Relaxed surfaces of NbCr2C2 (R-3m)

Miller indices refer to the conventional cell with roughly a = 3.0 Å, c = 20.3 Å. A slab's termination, or an adsorbate's site, needn't be the most stable one. Unless it was free, the lattice is the bulk crystal's, which may come from another functional.

A (01-15) slab (20 C, 20 Cr and 10 Nb atoms), relaxed in r2SCAN with the first 10 atoms held:
50
Lattice="3.0488 0 0 0 16.5323 0 0 0 24.2048" pbc="T T F"
Cr 0 6.971 11.86
Cr 1.524 15.237 11.86
C 1.524 2.403 12.107
Nb 0 4.049 12.102
C 1.524 5.696 12.098
C 0 10.669 12.107
Nb 1.524 12.316 12.102
C 0 13.962 12.098
Cr 0 1.128 12.345
Cr 1.524 9.394 12.345
C 0 0.219 7.589
C 1.524 5.276 7.613
C 1.524 8.485 7.589
C 0 13.542 7.613
Cr 1.524 1.511 7.667
Nb 0 6.886 7.709
Cr 0 9.777 7.667
Nb 1.524 15.152 7.709
Cr 0 4.035 7.94
Cr 1.524 12.301 7.94
Cr 0 0.119 9.691
Cr 1.524 8.385 9.691
C 0 7.11 9.842
C 1.524 15.376 9.842
C 0 3.832 9.87
Nb 1.524 5.473 9.891
C 1.524 12.098 9.87
Nb 0 13.739 9.891
Cr 1.524 2.538 10.088
Cr 0 10.804 10.088
Cr 1.524 5.561 14.117
Cr 0 13.827 14.117
Nb 1.524 2.626 14.313
C 0 4.267 14.334
Nb 0 10.892 14.313
C 1.524 12.533 14.334
C 0 0.989 14.363
C 1.524 9.255 14.363
Cr 0 7.98 14.514
Cr 1.524 16.246 14.514
Cr 0 4.064 16.265
Cr 1.524 12.33 16.265
Nb 0 1.213 16.495
Cr 1.524 6.588 16.538
Nb 1.524 9.479 16.495
Cr 0 14.854 16.538
C 1.524 2.823 16.592
C 0 7.88 16.616
C 0 11.089 16.592
C 1.524 16.146 16.616

A (0001) slab (4 C, 4 Cr and 2 Nb atoms), relaxed in r2SCAN with the first 4 atoms held:
10
Lattice="3.0488 0 0 -1.5244 2.6403 0 0 0 26.4653" pbc="T T F"
C 0 1.76 11.125
Cr 0 0 12.078
Cr 1.524 0.88 14.387
C 0 1.76 15.34
Cr 0 1.76 7.412
C 0 0 8.312
Nb 1.524 0.88 9.734
Nb 0 0 16.731
C 1.524 0.88 18.153
Cr 0 1.76 19.054

A (01-18) slab (24 C, 24 Cr and 12 Nb atoms), relaxed in r2SCAN with the first 20 atoms held:
60
Lattice="3.0488 0 0 0 19.8532 0 0 0 24.9294" pbc="T T F"
Cr 0 4.59 11.112
Cr 0 14.517 11.112
C 1.524 5.886 11.168
C 1.524 15.813 11.168
Nb 0 7.491 11.534
Nb 0 17.418 11.534
C 1.524 9.096 11.9
C 1.524 19.022 11.9
Cr 0 0.465 11.956
Cr 0 10.392 11.956
Cr 1.524 2.717 12.974
C 0 4.013 13.029
Cr 1.524 12.644 12.974
C 0 13.94 13.029
Nb 1.524 5.618 13.395
Nb 1.524 15.545 13.395
C 0 7.223 13.762
Cr 1.524 8.519 13.817
C 0 17.15 13.762
Cr 1.524 18.446 13.817
Cr 0 8.479 7.43
C 1.524 9.732 7.415
Cr 0 18.406 7.43
C 1.524 19.658 7.415
Nb 0 1.34 7.902
Nb 0 11.267 7.902
C 1.524 2.917 8.138
C 1.524 12.844 8.138
Cr 0 4.147 8.49
Cr 0 14.074 8.49
Cr 1.524 6.444 9.293
C 0 7.747 9.265
Cr 1.524 16.371 9.293
C 0 17.674 9.265
Nb 1.524 9.362 9.689
Nb 1.524 19.288 9.689
C 0 1.047 10.017
C 0 10.973 10.017
Cr 1.524 2.333 10.164
Cr 1.524 12.26 10.164
Cr 0 0.849 14.765
Cr 0 10.776 14.765
C 1.524 2.136 14.912
C 1.524 12.062 14.912
Nb 0 3.747 15.241
Nb 0 13.674 15.241
Cr 0 6.665 15.637
Cr 0 16.591 15.637
C 1.524 5.362 15.664
C 1.524 15.288 15.664
Cr 1.524 8.962 16.44
Cr 1.524 18.888 16.44
C 0 0.265 16.791
C 0 10.192 16.791
Nb 1.524 1.842 17.027
Nb 1.524 11.769 17.027
C 0 3.377 17.515
Cr 1.524 4.63 17.499
C 0 13.304 17.515
Cr 1.524 14.556 17.499

A (0 1 -1 11) slab (28 C, 28 Cr and 14 Nb atoms), relaxed in r2SCAN with the first 32 atoms held:
70
Lattice="3.0488 0 0 0 23.8905 0 0 0 27.3438" pbc="T T F"
Nb 1.524 0.894 11.352
Nb 0 12.839 11.352
C 0 2.422 11.964
Cr 1.524 7.9 12.03
C 1.524 14.367 11.964
Cr 0 19.845 12.03
Cr 1.524 3.694 12.22
Cr 0 15.639 12.22
C 0 9.171 12.287
C 1.524 21.116 12.287
Nb 1.524 10.699 12.899
Nb 0 22.644 12.899
C 1.524 0.282 13.51
C 0 12.227 13.51
Cr 0 5.76 13.577
Cr 1.524 17.705 13.577
Cr 0 1.554 13.767
C 1.524 7.031 13.833
Cr 1.524 13.499 13.767
C 0 18.976 13.833
Nb 0 8.559 14.445
Nb 1.524 20.505 14.445
Cr 1.524 3.62 15.123
C 1.524 10.088 15.057
Cr 0 15.565 15.123
C 0 22.033 15.057
Cr 0 11.359 15.314
Cr 1.524 23.304 15.314
C 0 4.891 15.38
C 1.524 16.837 15.38
Nb 1.524 6.42 15.992
Nb 0 18.365 15.992
Cr 0 14.53 7.433
C 1.524 15.759 7.635
Nb 0 17.184 8.365
C 1.524 18.697 8.84
Cr 1.524 12.257 8.932
Cr 0 0.355 8.987
C 0 13.499 9.134
C 1.524 1.596 9.163
Cr 0 19.857 9.373
Nb 1.524 15.014 9.827
Nb 0 3.038 9.884
C 1.524 4.57 10.335
C 0 16.546 10.408
Cr 0 10.039 10.501
Cr 1.524 21.964 10.523
C 1.524 11.299 10.687
Cr 1.524 17.788 10.748
C 0 23.253 10.699
Cr 0 5.754 10.854
Cr 0 1.56 16.49
C 0 7.951 16.644
Cr 1.524 13.416 16.596
C 1.524 19.905 16.657
Cr 1.524 9.24 16.821
Cr 0 21.165 16.843
C 0 14.657 16.935
C 1.524 2.743 17.009
Nb 0 4.276 17.46
Nb 1.524 16.19 17.517
Cr 0 11.346 17.97
C 1.524 5.718 18.181
C 0 17.704 18.209
Cr 0 6.958 18.356
Cr 1.524 18.946 18.412
C 1.524 12.506 18.504
Nb 0 14.02 18.978
C 1.524 15.445 19.709
Cr 0 16.674 19.911
